Relaxed structures: amorphous Hf55Al45 oxynitride with 23% N

A learned potential made each cell by melting and quenching, and DFT then relaxed it at 0 K.

A cell of the glass, with its volume free (Al18Hf21N14O48), relaxed in r2SCAN+rVV10:
101
Lattice="10.5672 0 0 0 10.5672 0 0 0 10.5672" pbc="T T T"
N 0.977 7.765 0.007
O 2.895 10.522 0.047
O 4.824 2.175 0.291
N 7.796 0.849 0.437
Hf 1.171 1.544 0.388
Hf 3.603 3.938 0.51
Al 6.614 5.27 0.741
Al 2.569 7.162 0.745
O 10.557 4.956 1.076
N 5.795 8.905 1.224
Al 4.039 9.492 1.155
O 5.288 4.439 1.577
O 9.408 7.761 1.584
O 10.047 2.078 1.735
N 2.825 5.701 1.738
N 2.222 2.827 1.83
Hf 0.596 9.005 1.802
O 2.69 8.504 2.056
O 1.26 0.296 2.195
O 7.501 5.614 2.188
Hf 8.161 1.235 2.369
O 3.89 0.085 2.638
Hf 1.122 4.635 2.61
Al 8.731 6.702 2.82
O 7.529 2.907 2.92
Al 6.465 8.859 2.912
Al 3.371 1.788 2.964
Hf 0.398 1.578 3.497
Hf 6.294 4.271 3.536
Al 3.531 6.062 3.479
O 7.14 10.382 3.479
O 4.818 2.514 3.648
O 10.147 5.974 3.633
O 0.057 8.834 3.624
O 7.652 7.758 3.768
O 2.681 4.646 4.035
O 9.272 0.847 4.138
O 0.399 3.455 4.103
O 5.158 5.888 4.125
O 5.207 8.453 4.102
Hf 3.439 9.281 4.134
O 2.256 1.674 4.479
O 2.821 7.342 4.502
O 7.724 5.328 4.853
Al 7.889 10.417 5.128
Al 5.152 1.889 5.289
Al 0.209 8.883 5.326
Hf 6.424 6.976 5.395
O 1.791 9.732 5.421
O 4.209 0.188 5.498
O 6.05 3.532 5.544
Hf 1.933 3.701 5.602
Hf 9.652 5.903 5.62
O 0.602 7.292 6.007
N 6.656 0.987 6.122
O 6.752 8.963 6.13
N 9.322 9.641 6.147
Al 2.486 7.112 6.287
O 3.797 2.541 6.399
O 0.133 4.462 6.356
Hf 2.404 0.748 6.55
O 9.5 2.026 6.681
Hf 7.535 2.746 6.721
N 2.776 5.262 6.689
O 4.096 8.207 6.791
N 8.296 6.778 6.992
O 1.356 2.334 7.08
N 5.704 5.973 7.188
Hf 5.318 10.062 7.192
Al 9.85 0.43 7.278
Hf 4.622 4.25 7.373
Hf 8.146 8.671 7.652
Al 10.497 3.24 7.751
O 0.855 10.35 7.864
O 8.81 3.922 8.098
O 3.375 10.507 8.126
N 6.307 3.376 8.241
O 2.19 7.331 8.17
O 8.536 0.241 8.403
Hf 7.402 5.448 8.44
Al 2.067 5.468 8.414
Hf 4.593 7.081 8.605
O 6.059 8.718 8.622
O 5.494 0.786 8.831
O 0.685 4.556 8.896
Hf 1.831 9.139 9.234
N 3.707 5.127 9.279
O 10.397 2.289 9.539
Al 3.875 1.113 9.582
O 2.629 2.384 9.729
O 9.032 5.945 9.708
N 8.483 8.587 9.767
Hf 6.592 2.107 9.972
N 6.271 6.46 9.952
Al 8.917 10.366 10.057
Hf 9.621 4.076 10.22
O 3.616 8.158 10.214
Al 6.697 8.263 10.335
O 7.548 3.916 10.541
Al 9.69 7.36 10.454
O 0.111 10.261 10.561

A cell of the glass, with its volume free (Al17Hf22N15O47), relaxed in r2SCAN+rVV10:
101
Lattice="10.6011 0 0 0 10.6011 0 0 0 10.6011" pbc="T T T"
O 3.332 10.541 0.047
N 4.34 3.12 0.147
O 5.894 5.508 0.098
O 9.404 5.725 0.134
Hf 2.013 3.416 0.152
Al 6.2 3.754 0.294
O 7.928 3.272 0.375
Al 1.692 10.132 0.508
O 0.668 1.157 0.572
Al 9.624 0.345 0.771
O 5.05 8.348 0.944
N 1.943 8.314 0.968
N 1.481 5.333 1.131
O 9.772 9.284 1.2
Al 5.603 6.648 1.402
Al 8.322 8.12 1.488
Al 5.717 9.963 1.598
O 5.091 1.052 1.705
O 10.177 3.275 1.885
Hf 10.198 5.334 2.053
N 2.397 3.012 2.246
O 6.242 3.61 2.155
O 7.355 9.576 2.243
O 9.186 1.016 2.328
O 7.089 6.948 2.25
N 4.147 6.314 2.442
O 1.521 10.478 2.449
Hf 4.457 2.728 2.543
Hf 8.16 2.926 2.526
Hf 3.401 8.169 2.49
Hf 0.813 1.802 2.674
N 9.554 7.199 2.717
Hf 0.45 8.651 2.739
Hf 2.547 5.141 2.968
O 4.733 9.564 3.193
N 8.723 4.55 3.581
N 1.875 7.49 3.725
O 0.722 5.104 3.892
Hf 8.176 10.416 3.873
O 7.714 1.788 4.14
Hf 8.116 6.425 4.095
O 4.483 1.625 4.229
O 10.066 9.63 4.246
N 3.903 4.247 4.339
O 0.262 2.167 4.576
Al 4.872 10.565 4.635
O 8.012 8.448 5.061
O 6.539 10.555 5.244
Hf 9.985 4.152 5.386
Al 4.342 2.869 5.526
O 6.512 5.89 5.528
Hf 0.888 6.727 5.459
Hf 4.383 5.827 5.565
N 9.425 6.114 5.732
O 4.967 7.91 5.75
O 3.636 10.229 5.851
O 9.101 0.385 6.042
Al 7.398 1.592 5.979
Al 9.44 9.138 6.025
Al 0.08 1.251 6.051
N 5.959 2.763 6.34
O 8.427 3.206 6.261
O 1.131 4.883 6.334
O 2.745 6.986 6.268
O 3.009 2.179 6.506
O 0.409 8.469 6.504
Al 3.507 8.577 6.5
Hf 6.751 7.913 6.647
Hf 7.105 4.488 7.109
O 1.081 0.293 7.181
O 0.183 2.621 7.193
N 4.223 4.707 7.204
Al 3.031 0.534 7.384
Hf 2.13 3.696 7.55
O 8.56 8.673 7.634
O 7.186 0.992 7.789
Al 5.78 2.061 8
O 6.998 6.469 7.999
Al 1.081 9.025 8.108
O 5.879 8.96 8.132
N 2.928 9.23 8.104
O 4.434 1.072 8.517
O 8.705 4.803 8.475
O 6.19 3.606 8.9
O 0.365 7.405 8.942
Hf 0.259 1.4 8.953
O 2.129 2.113 9.034
Hf 8.891 6.855 8.972
Hf 7.464 10.066 9.08
Hf 4.438 5.083 9.212
N 2.417 4.822 9.278
O 0.739 10.038 9.524
O 3.826 7.019 9.612
Hf 4.416 9.047 9.576
O 8.995 0.68 9.789
O 0.05 3.267 9.83
Al 9.147 4.087 10.008
Hf 1.828 6.707 10.217
O 8.012 8.136 10.266
N 5.989 10.471 10.344
Al 4.575 1.209 10.461

A cell of the glass, with its volume free (Al18Hf21N14O48), relaxed in r2SCAN+rVV10:
101
Lattice="10.6352 0 0 0 10.6352 0 0 0 10.6352" pbc="T T T"
Al 5.751 5.78 0.241
O 4.114 9.577 0.173
Al 8.4 6.388 0.288
O 0.329 2.765 0.628
N 5.574 1.689 0.683
O 6.734 7.167 0.732
N 1.005 9.745 0.693
O 9.491 7.793 0.919
O 2.755 7.287 0.983
O 8.95 0.029 1.226
Al 4.569 3.216 1.194
Hf 7.422 1.57 1.425
O 4.774 5.048 1.516
O 2.845 3.44 1.656
Hf 2.574 5.482 1.773
O 2.229 1.106 1.958
Hf 5.018 9.853 2.036
O 8.677 5.906 2.072
O 0.655 4.818 2.495
O 6.855 10.494 2.496
Hf 1.058 2.822 2.568
Al 9.796 7.257 2.589
N 7.675 3.17 2.711
Hf 7.055 7.385 2.677
O 0.798 7.733 2.786
Hf 1.637 9.716 2.784
N 5.189 8.054 2.963
Al 8.887 10.212 3.005
O 4.856 2.692 3.052
Al 3.478 1.614 3.287
O 8.629 8.48 3.302
N 0.084 0.046 3.477
Hf 9.126 4.392 3.469
N 3.788 10.478 3.584
N 2.928 5.797 3.872
O 10.236 2.79 3.962
N 6.815 5.914 4.087
O 2.384 2.624 4.224
Hf 6.234 3.625 4.151
O 9.778 6.365 4.324
Hf 4.739 6.613 4.37
Hf 1.27 6.824 4.548
O 2.209 8.68 4.522
O 8.439 0.399 4.551
Hf 10.287 0.989 5.23
O 4.849 4.673 5.282
Al 3.599 9.495 5.254
Hf 2.92 4.175 5.645
N 8.381 4.154 5.557
O 1.027 4.938 5.56
N 6.196 2.106 5.7
Al 7.308 0.616 5.82
Hf 8.2 6.365 5.774
O 4.357 7.909 5.84
O 0.662 2.415 6.426
O 1.122 7.421 6.464
O 9.108 8.177 6.628
O 6.655 9.88 6.557
N 0.537 10.438 6.646
Al 4.768 1.503 6.721
Al 7.449 3.038 6.734
N 3.685 10.618 6.73
O 3.408 2.603 6.819
Hf 10.304 4.128 6.776
O 6.65 6.904 6.926
O 8.495 1.518 6.97
Al 0.145 8.739 7.134
Hf 1.91 1.128 7.472
N 3.219 5.454 7.47
O 9.042 5.654 7.475
Hf 4.759 6.944 7.705
Al 1.832 6.68 7.894
Hf 7.537 8.687 7.889
O 0.667 5.248 8.249
O 6.916 3.515 8.317
O 5.392 1.179 8.409
O 3.16 8.089 8.392
O 9.714 3.155 8.622
O 5.695 8.531 8.729
Hf 4.411 10.046 8.708
Al 9.015 1.311 8.763
Al 9.935 6.463 8.811
N 0.504 7.956 8.932
O 8.355 10.199 8.963
O 1.716 2.561 9.082
O 2.506 0.048 9.183
Al 3.486 4.707 9.198
O 8.493 7.456 9.348
O 10.482 0.614 9.456
Al 8.299 3.942 9.501
O 4.727 6.029 9.515
Al 5.931 2.408 9.574
Al 0.633 3.957 9.77
O 4.532 3.49 9.924
O 7.938 2.15 10.071
O 9.665 5.191 10.133
O 2.093 4.983 10.309
Hf 2.246 8.55 10.265
Hf 9.744 9.396 10.388
O 7.244 4.931 10.504
Hf 1.407 1.115 10.604

A cell of the glass, with its volume free (Al18Hf21N14O48), relaxed in r2SCAN+rVV10:
101
Lattice="10.6809 0 0 0 10.6809 0 0 0 10.6809" pbc="T T T"
O 9.193 8.942 0.047
N 3.014 7.251 0.307
N 3.563 10.4 0.271
O 6.071 8.709 0.649
Hf 6.661 4.358 0.657
O 2.156 4.873 0.9
O 0.013 6.607 0.851
Al 9.892 2.028 1.018
O 10.459 3.684 1.079
Al 1.986 0.451 1.246
O 6.523 2.186 1.16
O 4.651 4.012 1.208
O 5.844 6.124 1.321
O 0.196 0.625 1.439
N 2.456 2.271 1.428
Al 9.773 8.005 1.416
Al 9.381 5.243 1.469
O 7.991 10.455 1.565
Hf 3.78 5.938 1.707
Al 6.787 7.498 1.766
Hf 4.465 9.398 1.916
O 8.459 6.991 2.037
Hf 4.402 2.214 2.053
O 7.97 4.239 2.174
Al 7.137 1.03 2.479
O 5.379 0.409 2.604
O 8.955 1.833 2.578
Hf 1.234 4.033 2.569
O 10.329 9.05 2.677
O 2.489 10.127 2.687
Al 9.55 0.018 2.835
O 3.711 7.724 2.854
O 6.085 8.41 3.049
O 10.195 5.042 3.151
N 2.564 5.375 3.37
Al 8.316 3.276 3.664
O 6.941 2.098 3.978
N 4.172 2.632 3.979
Hf 1.172 9.406 4.075
O 8.163 10.317 4.169
O 1.443 3.076 4.353
N 0.001 0.335 4.542
O 4.806 5.367 4.612
O 0.574 7.398 4.551
Hf 9.543 6.233 4.692
Hf 3.478 7.126 4.732
Hf 6.712 8.977 4.831
Hf 3.164 4.132 4.917
O 7.756 4.648 4.882
O 9.486 2.956 5.063
Hf 5.347 1.619 5.172
Al 0.336 2.024 5.193
O 5.159 10.272 5.225
N 7.83 7.273 5.28
N 2.5 8.825 5.643
O 5.191 7.675 5.672
Hf 6.272 5.904 5.86
O 2.45 5.945 6.095
Hf 9.108 10.538 6.084
O 3.535 1.023 6.338
O 10.064 8.787 6.378
Al 3.821 9.917 6.41
O 6.092 3.008 6.551
Hf 8.193 3.551 6.615
N 10.111 5.935 6.583
Hf 0.92 7.4 6.674
N 7.411 9.58 6.731
O 0.862 1.821 6.92
O 3.037 3.67 6.944
O 8.559 1.584 7.014
Hf 8.414 7.748 7.278
Al 2.599 2.008 7.424
O 4.924 5.524 7.378
O 7.682 5.591 7.503
Al 3.162 5.623 7.759
O 9.528 3.618 8.124
O 2.353 7.187 8.237
Al 6.328 9.63 8.23
N 4.423 9.661 8.186
Hf 5.028 3.625 8.298
O 9.765 10.423 8.295
Hf 10.089 1.699 8.526
O 10.11 7.517 8.6
Hf 9.673 5.444 8.85
N 3.724 2.043 8.992
O 7.361 8.38 8.984
O 3.539 4.729 9.283
O 0.879 5.098 9.378
Al 10.252 9.13 9.358
Al 4.521 0.423 9.493
N 6.583 3.425 9.489
N 6.449 0.231 9.606
O 0.973 2.045 9.642
Hf 3.011 8.672 9.581
O 1.218 9.374 9.727
Al 7.125 1.81 10.138
Hf 2.376 3.279 10.241
O 8.908 1.785 10.254
O 8.503 5.277 10.524
Al 1.498 6.233 10.626
Al 7.458 9.604 10.647

A cell of the glass, with its volume free (Al18Hf21N14O48), relaxed in r2SCAN+rVV10:
101
Lattice="10.6317 0 0 0 10.6317 0 0 0 10.6317" pbc="T T T"
Al 4.443 8.055 0.402
O 4.043 1.616 0.538
O 1.49 4.227 0.493
O 6.878 4.955 0.734
O 1.629 10.352 0.827
O 4.11 4.256 0.944
Hf 2.217 6.017 1.15
O 7.408 9.063 1.196
O 4.655 9.586 1.513
O 0.697 7.365 1.627
O 9.768 2.461 1.841
Hf 8.255 3.941 1.801
N 3.994 6.896 1.837
Hf 6.314 0.388 1.871
Al 1.004 9.09 1.955
Hf 3.104 0.329 2.113
O 6.878 2.41 2.14
O 9.917 5.07 2.065
O 2.458 2.368 2.244
Hf 5.519 5.561 2.177
O 9.993 9.684 2.234
Al 4.138 2.942 2.257
Hf 0.797 3.449 2.556
Al 8.322 8.991 2.679
O 1.927 5.143 2.945
Al 10.162 6.629 2.851
Hf 9.584 0.885 3.117
N 4.752 1.268 3.149
N 2.379 9.389 3.171
N 7.667 10.583 3.345
N 4.799 4.176 3.506
N 7.441 4.76 3.452
O 5.93 7.091 3.517
Hf 4.026 8.137 3.534
N 8.727 7.534 3.685
O 0.722 1.54 3.88
Hf 6.401 2.965 4.234
O 0.522 6.933 4.29
O 8.529 2.242 4.365
O 0.179 4.14 4.441
Al 1.498 5.384 4.714
O 3.174 6.714 4.744
Al 4.659 0.486 4.824
Hf 7.293 6.244 4.827
O 9.918 10.337 4.922
O 4.704 9.368 5
Al 4.26 4.951 5.12
O 6.167 1.223 5.397
Hf 9.94 8.241 5.391
O 2.704 4.224 5.484
Hf 1.114 0.521 5.675
Hf 8.027 0.631 5.728
Hf 9.379 3.794 5.798
O 5.421 6.061 5.939
O 1.297 8.987 5.878
N 3.263 0.755 6.034
O 7.32 3.918 5.954
O 9.037 5.947 5.959
Al 2.209 7.493 6.043
O 8.001 9.244 5.991
O 4.963 3.451 6.083
O 1.277 6.065 6.419
O 9.268 1.948 6.673
O 1.236 2.261 6.675
Hf 3.208 2.729 6.897
Hf 3.894 9.715 7.262
O 9.806 7.977 7.421
O 7.261 6.982 7.519
Al 7.429 8.732 7.532
O 5.693 9.011 7.542
O 0.11 0.159 7.566
N 3.174 7.768 7.578
Hf 6.267 3.37 7.747
N 10.208 4.203 7.731
O 7.049 1.419 7.818
Hf 5.169 6.905 7.827
Al 1.159 5.093 7.861
Hf 9.156 6.035 8.146
Hf 10.497 2.169 8.331
O 2.492 4.137 8.383
Al 10.043 9.417 8.428
N 4.5 2.47 8.626
O 7.724 4.546 8.717
O 5.354 5.128 8.692
O 0.691 6.379 8.972
Al 1.871 7.698 8.968
N 8.252 9.525 8.997
N 3.627 10.274 9.165
Al 7.771 0.68 9.26
O 0.922 9.152 9.301
O 1.584 1.72 9.518
Al 4.799 0.978 9.668
O 9.185 1.589 9.664
Al 1.92 10.605 9.745
Al 6.789 5.728 9.778
O 8.395 6.768 9.933
N 5.835 7.455 9.961
Hf 3.007 3.187 10.128
Al 7.498 8.301 10.263
O 6.411 0.672 10.398
O 2.866 7.459 10.361
